Relaxed structures: P-42m AgIn5Se8(001) on F-43m GaAs(100)

2 cells of AgIn5Se8(001) on 4 of GaAs(100), with [100] along [001]; the film is strained by −2.8% and −2.8% in the plane and +3.4% along its normal. The learned potential PET-MAD placed the film on the substrate, for up to three pairs of terminations. DFT then relaxed up to 6 Å on each side of the interface, with the rest of the substrate held and the rest of the film rigid, and the same atoms of each slab alone.

The interface (4 Ag, 32 As, 32 Ga, 20 In and 32 Se atoms), relaxed in r2SCAN+rVV10:
120
Lattice="3.9949 3.9949 0 -7.9899 7.9899 0 0 0 57.6" pbc="T T F"
Ga 0.001 -0.001 6.58
Ga -3.994 3.994 6.58
As -0.006 2.286 6.674
As -0.003 5.702 6.674
As -4.001 6.281 6.674
As -3.998 9.697 6.674
Ga 1.994 1.995 8.182
Ga -2.001 5.99 8.182
Ga 1.993 5.991 8.181
Ga -2.002 9.986 8.181
As -2 3.992 9.63
As 1.999 3.991 9.628
As -5.995 7.987 9.63
As -1.996 7.986 9.628
Ga 0 0 11.037
Ga -3.995 3.995 11.037
Ga 0 3.995 11.037
Ga -3.995 7.99 11.037
As 0 1.997 12.449
As -3.995 5.992 12.449
As 0 5.992 12.449
As -3.995 9.987 12.449
Ga -1.998 1.998 13.862
Ga 1.997 1.998 13.862
Ga -5.992 5.992 13.862
Ga -1.998 5.992 13.862
As -1.998 3.995 15.274
As 1.997 3.995 15.274
As -5.992 7.99 15.274
As -1.998 7.99 15.274
Ga 0 0 16.687
Ga -3.995 3.995 16.687
Ga 0 3.995 16.687
Ga -3.995 7.99 16.687
As 0 1.997 18.099
As -3.995 5.992 18.099
As 0 5.992 18.099
As -3.995 9.987 18.099
Ga -1.998 1.998 19.511
Ga 1.998 1.997 19.511
Ga -5.992 5.992 19.511
Ga -1.998 5.992 19.511
As -1.998 3.995 20.924
As 1.997 3.995 20.924
As -5.992 7.99 20.924
As -1.998 7.99 20.924
Ga 0 0.001 22.339
Ga -3.995 3.996 22.343
Ga -0.002 3.993 22.343
Ga -3.994 7.995 22.343
As 0.01 1.994 23.746
As -4.009 9.994 23.747
As -4.011 5.993 23.751
As 0.013 5.994 23.751
Ga -2 5.995 25.142
Ga 1.995 2 25.205
Ga 2.015 5.915 25.178
Ga -6.013 6.076 25.178
As -2.038 3.976 26.537
As -1.962 8.014 26.537
As 2.309 3.973 26.681
As -6.311 8.017 26.681
Ga 0.105 3.862 27.519
Ga -4.106 8.134 27.517
Ag -3.997 4.004 28.103
Se -0.001 1.819 29.208
Se -4.002 10.174 29.209
Se -0.003 5.751 29.44
Se -4.001 6.247 29.444
In 1.993 1.996 30.819
In -1.902 1.986 30.911
In -2.102 9.995 30.913
In -2.002 5.991 31.014
Se -2.246 3.945 32.642
Se 2.208 3.947 32.601
Se -6.214 8.036 32.601
Se -1.76 8.037 32.644
In -0.007 3.993 34.014
In -4.002 7.988 34.014
Se -0.008 1.766 35.366
Se -4.003 5.761 35.366
Se 0 6.218 35.366
Se -3.995 10.213 35.366
In 1.992 1.995 37.085
In -2.003 5.989 37.085
In 1.991 5.99 37.092
In -2.004 9.985 37.092
Se -1.78 3.994 38.65
Se -5.775 7.989 38.65
Se 1.786 3.99 38.652
Se -2.209 7.985 38.652
Ag 0.004 0.003 40.079
Ag -3.991 3.998 40.079
Se -0.003 2.22 41.494
Se -0.011 5.775 41.493
Se -3.998 6.215 41.494
Se -4.006 9.77 41.493
In 1.991 1.993 43.061
In -2.004 5.988 43.061
In 1.991 5.987 43.05
In -2.003 9.982 43.05
Se -2.222 3.986 44.78
Se 2.209 3.995 44.779
Se -6.217 7.981 44.78
Se -1.786 7.99 44.779
In -0.007 3.993 46.144
In -4.002 7.988 46.144
Se -0.04 1.765 47.516
Se -3.964 5.773 47.485
Se -0.047 6.203 47.492
Se -3.971 10.216 47.514
In 1.992 1.991 49.195
In -2.068 2.068 49.229
In -1.944 9.903 49.224
In -2.009 5.985 49.283
Se -2.031 3.989 50.832
Se 1.545 3.987 50.776
Se -5.554 7.98 50.775
Se -1.985 7.983 50.83
Ag -4.003 11.974 50.991

The strained slab of P-42m AgIn5Se8(001) alone (4 Ag, 20 In and 32 Se atoms), relaxed in r2SCAN+rVV10:
56
Lattice="3.9949 3.9949 0 -7.9899 7.9899 0 0 0 35.84" pbc="T T F"
Ag -0.007 7.981 7.004
Se -0.004 1.967 7.164
Se -0.003 5.539 7.222
Se -3.998 6.429 7.221
Se -4 10.004 7.163
In 1.993 1.993 8.712
In -1.923 1.929 8.771
In -2.001 5.987 8.803
In -2.08 10.043 8.767
Se 2.202 3.949 10.508
Se -2.234 3.956 10.481
Se -6.211 8.024 10.505
Se -1.779 8.018 10.48
In -0.009 3.99 11.859
In -4.004 7.984 11.859
Se -0.011 1.762 13.211
Se -4.005 5.757 13.211
Se -0.002 6.215 13.211
Se -3.997 10.21 13.211
In 1.99 1.991 14.93
In -2.005 5.986 14.93
In 1.989 5.986 14.938
In -2.006 9.981 14.938
Se -1.782 3.99 16.495
Se 1.783 3.986 16.497
Se -5.777 7.985 16.495
Se -2.212 7.981 16.497
Ag -3.994 3.994 17.924
Ag -7.989 7.989 17.924
Se -0.005 2.216 19.339
Se -0.014 5.771 19.338
Se -4 6.211 19.339
Se -4.009 9.766 19.338
In 1.989 1.989 20.907
In -2.006 5.984 20.907
In 1.989 5.983 20.895
In -2.006 9.978 20.895
Se -2.224 3.982 22.625
Se 2.207 3.992 22.625
Se -6.219 7.977 22.625
Se -1.788 7.987 22.625
In -0.009 3.99 23.989
In -4.004 7.984 23.989
Se -3.966 5.77 25.331
Se -0.049 6.2 25.337
Se -0.042 1.762 25.361
Se -3.973 10.212 25.359
In -6 9.977 27.041
In -2.011 5.982 27.128
In 1.925 6.059 27.074
In -1.946 9.9 27.07
Se 1.542 3.983 28.622
Se -5.557 7.976 28.62
Se -2.034 3.986 28.677
Se -1.987 7.979 28.675
Ag -4.005 11.97 28.836

The interface (4 Ag, 32 As, 32 Ga, 20 In and 32 Se atoms), relaxed in r2SCAN+rVV10:
120
Lattice="3.9949 3.9949 0 -7.9899 7.9899 0 0 0 60.48" pbc="T T F"
As 0.002 5.972 6.555
As -3.993 9.967 6.555
Ga -1.498 5.989 8.341
Ga 1.494 5.989 8.347
Ga -5.493 9.984 8.341
Ga -2.501 9.984 8.347
As -1.999 3.994 9.667
As 1.998 3.991 9.668
As -5.993 7.989 9.667
As -1.997 7.986 9.668
Ga 0 0.022 11.1
Ga -3.995 4.017 11.1
Ga -0.001 3.974 11.099
Ga -3.996 7.969 11.099
As 0 1.997 12.515
As -3.995 5.992 12.515
As 0 5.992 12.515
As -3.995 9.987 12.515
Ga -1.998 1.998 13.927
Ga 1.997 1.998 13.927
Ga -5.992 5.992 13.927
Ga -1.998 5.992 13.927
As -1.998 3.995 15.34
As 1.997 3.995 15.34
As -5.992 7.99 15.34
As -1.998 7.99 15.34
Ga 0 0 16.752
Ga -3.995 3.995 16.752
Ga 0 3.995 16.752
Ga -3.995 7.99 16.752
As 0 1.997 18.165
As -3.995 5.992 18.165
As 0 5.992 18.165
As -3.995 9.987 18.165
Ga -1.998 1.998 19.577
Ga 1.998 1.997 19.577
Ga -5.992 5.992 19.577
Ga -1.998 5.992 19.577
As -1.998 3.995 20.99
As 1.997 3.995 20.99
As -5.992 7.99 20.99
As -1.998 7.99 20.99
Ga 0 0 22.402
Ga -3.995 3.995 22.402
Ga 0 3.995 22.402
Ga -3.995 7.99 22.402
As -0.004 1.981 23.828
As -3.999 6.007 23.825
As 0.011 5.994 23.813
As -3.991 9.986 23.797
Ga -1.979 6.004 25.221
Ga -5.967 9.972 25.22
Ga -2.023 10.011 25.233
Ga 1.984 5.962 25.258
As -1.962 4 26.62
As 2.013 3.928 26.679
As -6.008 8.004 26.71
As -2.001 8.025 26.658
Ga -0.028 0.534 28.044
Ga 0.004 3.511 28.022
Ga -3.956 4.414 27.959
Ga -3.988 7.448 27.978
As -0.793 2.034 29.665
As -3.341 5.928 29.67
Ag -5.374 6.091 31.181
Se -2.085 4.022 32.202
Se 1.921 4.039 32.157
Se -6.077 8.349 32.217
Se -2.084 7.831 32.269
In -0.063 4.07 33.725
In -4.024 4.037 33.808
In 3.86 4.095 33.755
In -4.099 8.096 33.821
Se -0.284 2.092 35.493
Se 0.135 6.033 35.514
Se -4.302 6.059 35.5
Se -3.847 10.1 35.501
In 1.915 2.076 36.868
In -2.08 6.071 36.868
Se -2.082 3.843 38.22
Se 1.922 4.301 38.221
Se -6.077 7.838 38.22
Se -2.073 8.296 38.221
In -0.082 4.072 39.94
In 3.912 4.073 39.947
In -4.077 8.067 39.94
In -0.082 8.068 39.947
Se 0.141 2.076 41.505
Se -3.854 6.071 41.505
Se -0.288 6.067 41.506
Se -4.283 10.062 41.506
Ag -2.07 2.08 42.934
Ag -6.065 6.075 42.934
Se 1.91 3.857 44.348
Se -2.076 4.298 44.349
Se -2.085 7.852 44.348
Se -6.071 8.292 44.349
In -0.082 4.07 45.916
In 3.913 4.07 45.905
In -4.077 8.065 45.916
In -0.082 8.065 45.905
Se -0.301 2.069 47.635
Se -4.296 6.064 47.635
Se 0.136 6.073 47.634
Se -3.859 10.068 47.634
In 1.915 2.076 48.999
In -2.08 6.071 48.999
Se -6.038 7.851 50.34
Se -2.12 8.281 50.347
Se -2.113 3.843 50.37
Se 1.946 4.303 50.369
In -0.081 4.069 52.05
In 3.972 3.991 52.079
In -4.141 4.145 52.084
In -4.082 8.063 52.137
Se 0.362 2.068 53.63
Se -0.529 6.064 53.631
Se -4.105 6.067 53.686
Se -4.058 10.061 53.684
Ag 1.914 6.062 53.846
